Relaxed structures: FrAgSnF6

In FrAgSnF6, a fraction x of the F atoms was replaced by Cl. Every composition used one cell of 9 atoms with 6 of these sites, and the atoms and the lattice relaxed.

FrAgSnF6 (P312), relaxed in HSE06 (our DFT code) (doubtful: two programs disagree under PBEsol):
{"group": "P312", "cell": {"a": 6.168, "c": 6.314}, "sites": [["Ag", "1f", "2/3", "1/3", 0.5], ["F", "6l", 0.2706, 0.0153, 0.6782], ["Fr", "1c", "1/3", "2/3", 0], ["Sn", "1b", 0, 0, 0.5]]}

FrAgSnF6 (P312), relaxed in PBEsol (our DFT code) (doubtful: two programs disagree under PBEsol):
{"group": "P312", "cell": {"a": 6.06, "c": 6.275}, "sites": [["Ag", "1f", "2/3", "1/3", 0.5], ["F", "6l", 0.2768, 0.0162, 0.6814], ["Fr", "1c", "1/3", "2/3", 0], ["Sn", "1b", 0, 0, 0.5]]}

FrAgSnF6 (P312), relaxed in r2SCAN (our DFT code) (doubtful: two programs disagree under PBEsol):
{"group": "P312", "cell": {"a": 6.085, "c": 6.3}, "sites": [["Ag", "1f", "2/3", "1/3", 0.5], ["F", "6l", 0.2745, 0.0159, 0.6793], ["Fr", "1c", "1/3", "2/3", 0], ["Sn", "1b", 0, 0, 0.5]]}

FrAgSnF6 (P312), relaxed in SOGGA (VASP):
{"group": "P312", "cell": {"a": 6.048, "c": 6.228}, "sites": [["Ag", "1f", "2/3", "1/3", 0.5], ["F", "6l", 0.2781, 0.0168, 0.6832], ["Fr", "1c", "1/3", "2/3", 0], ["Sn", "1b", 0, 0, 0.5]]}

FrAgSnF6 (P312), relaxed in r2SCAN+SOC (our DFT code):
{"group": "P312", "cell": {"a": 6.081, "c": 6.293}, "sites": [["Ag", "1f", "2/3", "1/3", 0.5], ["F", "6l", 0.2745, 0.016, 0.6798], ["Fr", "1c", "1/3", "2/3", 0], ["Sn", "1b", 0, 0, 0.5]]}

FrAgSnF6 (P312), relaxed in HISS (our DFT code):
{"group": "P312", "cell": {"a": 6.141, "c": 6.283}, "sites": [["Ag", "1f", "2/3", "1/3", 0.5], ["F", "6l", 0.2703, 0.0153, 0.6778], ["Fr", "1c", "1/3", "2/3", 0], ["Sn", "1b", 0, 0, 0.5]]}

FrAgSnCl2F4 (C2), relaxed in r2SCAN+SOC (our DFT code):
{"group": "C2", "cell": {"a": 6.491, "b": 10.634, "c": 6.788, "beta": 99.49}, "sites": [["Ag", "2b", 0, 0.6619, 0.5], ["Cl", "4c", 0.2486, 0.8185, 0.7308], ["F", "4c", 0.1539, 0.4642, 0.658], ["F", "4c", 0.1716, 0.1991, 0.6629], ["Fr", "2a", 0, 0.0477, 0], ["Sn", "2b", 0, 0.3268, 0.5]]}

FrAgSnCl2F4 (C2), relaxed in HISS (our DFT code):
{"group": "C2", "cell": {"a": 6.606, "b": 10.705, "c": 6.738, "beta": 99.06}, "sites": [["Ag", "2b", 0, 0.6637, 0.5], ["Cl", "4c", 0.2479, 0.3174, 0.2711], ["F", "4c", 0.1478, 0.4627, 0.6583], ["F", "4c", 0.1658, 0.2015, 0.663], ["Fr", "2a", 0, 0.0458, 0], ["Sn", "2b", 0, 0.3273, 0.5]]}

FrAgSnCl4F2 (C2), relaxed in PBEsol (our DFT code) (doubtful: two programs disagree under PBEsol):
{"group": "C2", "cell": {"a": 6.099, "b": 12.208, "c": 7.223, "beta": 101.13}, "sites": [["Ag", "2b", 0, 0.3409, 0.5], ["Cl", "4c", 0.0899, 0.5145, 0.2914], ["Cl", "4c", 0.1261, 0.7971, 0.2963], ["F", "4c", 0.1946, 0.1668, 0.3444], ["Fr", "2a", 0, 0.0436, 0], ["Sn", "2b", 0, 0.6588, 0.5]]}

FrAgSnCl4F2 (C2), relaxed in r2SCAN (our DFT code) (doubtful: two programs disagree under PBEsol):
{"group": "C2", "cell": {"a": 6.128, "b": 11.976, "c": 7.288, "beta": 99.44}, "sites": [["Ag", "2b", 0, 0.3319, 0.5], ["Cl", "4c", 0.0782, 0.5113, 0.2855], ["Cl", "4c", 0.1082, 0.7984, 0.2878], ["F", "4c", 0.1911, 0.1648, 0.3678], ["Fr", "2a", 0, 0.0614, 0], ["Sn", "2b", 0, 0.6578, 0.5]]}

FrAgSnCl4F2 (C2), relaxed in SOGGA (VASP):
{"group": "C2", "cell": {"a": 6.072, "b": 12.09, "c": 7.202, "beta": 100.82}, "sites": [["Ag", "2b", 0, 0.3393, 0.5], ["Cl", "4c", 0.0886, 0.5134, 0.2905], ["Cl", "4c", 0.1249, 0.7976, 0.2949], ["F", "4c", 0.1917, 0.1672, 0.3461], ["Fr", "2a", 0, 0.0455, 0], ["Sn", "2b", 0, 0.6587, 0.5]]}

FrAgSnCl4F2 (C2), relaxed in r2SCAN+SOC (our DFT code):
{"group": "C2", "cell": {"a": 6.125, "b": 11.978, "c": 7.282, "beta": 99.47}, "sites": [["Ag", "2b", 0, 0.332, 0.5], ["Cl", "4c", 0.0786, 0.5113, 0.2855], ["Cl", "4c", 0.1082, 0.7984, 0.2876], ["F", "4c", 0.191, 0.1648, 0.3673], ["Fr", "2a", 0, 0.0611, 0], ["Sn", "2b", 0, 0.6578, 0.5]]}

FrAgSnCl4F2 (C2), relaxed in HISS (our DFT code):
{"group": "C2", "cell": {"a": 6.258, "b": 12.215, "c": 7.234, "beta": 100.15}, "sites": [["Ag", "2b", 0, 0.3344, 0.5], ["Cl", "4c", 0.085, 0.5167, 0.2912], ["Cl", "4c", 0.1172, 0.7962, 0.2962], ["F", "4c", 0.2045, 0.1661, 0.3545], ["Fr", "2a", 0, 0.049, 0], ["Sn", "2b", 0, 0.6588, 0.5]]}

FrAgSnCl5F (P1), relaxed in PBEsol (our DFT code):
9
Lattice="6.8028 0.0396 0.4158 -3.3671 5.5418 -0.2147 0.4307 -0.0081 7.3933" pbc="T T T"
Fr 3.098 5.471 0.583
Cl -1.669 3.252 2.011
Cl 1.911 2.104 2.133
F 4.431 0.309 2.821
Sn 3.683 1.859 3.818
Ag 0.268 3.577 3.846
Cl 2.585 3.708 5.005
Cl 2.46 0.195 5.109
Cl 5.503 1.859 5.466

FrAgSnCl5F (P1), relaxed in r2SCAN (our DFT code):
9
Lattice="6.9084 0.0173 0.4399 -3.4365 5.545 -0.2439 0.4604 -0.0324 7.4489" pbc="T T T"
Fr 3.074 5.401 0.597
Cl -1.681 3.177 1.976
Cl 2.003 1.988 2.136
F 4.498 0.247 2.955
Ag 0.282 3.573 3.817
Sn 3.747 1.84 3.864
Cl 2.684 3.772 4.927
Cl 2.485 0.254 5.206
Cl 5.545 1.885 5.541

FrAgSnCl5F (P1), relaxed in r2SCAN+SOC (our DFT code):
9
Lattice="6.9082 0.0138 0.4381 -3.4394 5.5432 -0.2401 0.4589 -0.0288 7.4394" pbc="T T T"
Fr 3.072 5.4 0.601
Cl -1.683 3.182 1.975
Cl 2 1.991 2.132
F 4.495 0.248 2.946
Ag 0.282 3.571 3.817
Sn 3.745 1.839 3.859
Cl 2.682 3.767 4.927
Cl 2.483 0.25 5.197
Cl 5.543 1.878 5.534

FrAgSnCl5F (P1), relaxed in HISS (our DFT code):
9
Lattice="6.9298 0.0711 0.4303 -3.404 5.6329 -0.2403 0.4524 -0.0313 7.4269" pbc="T T T"
Fr 3.173 5.618 0.558
Cl -1.772 3.245 1.997
Cl 1.994 2.064 2.192
F 4.52 0.354 2.887
Sn 3.77 1.897 3.85
Ag 0.289 3.67 3.787
Cl 2.703 3.735 5.008
Cl 2.575 0.261 5.165
Cl 5.591 1.917 5.453

FrAgSnCl6 (P312), relaxed in PBEsol (our DFT code):
{"group": "P312", "cell": {"a": 6.781, "c": 7.74}, "sites": [["Ag", "1f", "2/3", "1/3", 0.5], ["Cl", "6l", 0.3052, 0.0206, 0.6839], ["Fr", "1c", "1/3", "2/3", 0], ["Sn", "1b", 0, 0, 0.5]]}

FrAgSnCl6 (P312), relaxed in r2SCAN (our DFT code):
{"group": "P312", "cell": {"a": 6.844, "c": 7.896}, "sites": [["Ag", "1f", "2/3", "1/3", 0.5], ["Cl", "6l", 0.3003, 0.016, 0.6805], ["Fr", "1c", "1/3", "2/3", 0], ["Sn", "1b", 0, 0, 0.5]]}

FrAgSnCl6 (P312), relaxed in SOGGA (VASP):
{"group": "P312", "cell": {"a": 6.75, "c": 7.729}, "sites": [["Ag", "1f", "2/3", "1/3", 0.5], ["Cl", "6l", 0.3057, 0.0205, 0.6836], ["Fr", "1c", "1/3", "2/3", 0], ["Sn", "1b", 0, 0, 0.5]]}

FrAgSnCl6 (P312), relaxed in r2SCAN+SOC (our DFT code):
{"group": "P312", "cell": {"a": 6.844, "c": 7.877}, "sites": [["Ag", "1f", "2/3", "1/3", 0.5], ["Cl", "6l", 0.3004, 0.0162, 0.681], ["Fr", "1c", "1/3", "2/3", 0], ["Sn", "1b", 0, 0, 0.5]]}

FrAgSnCl6 (P312), relaxed in HISS (our DFT code):
{"group": "P312", "cell": {"a": 6.911, "c": 7.753}, "sites": [["Ag", "1f", "2/3", "1/3", 0.5], ["Cl", "6l", 0.2948, 0.0167, 0.6817], ["Fr", "1c", "1/3", "2/3", 0], ["Sn", "1b", 0, 0, 0.5]]}
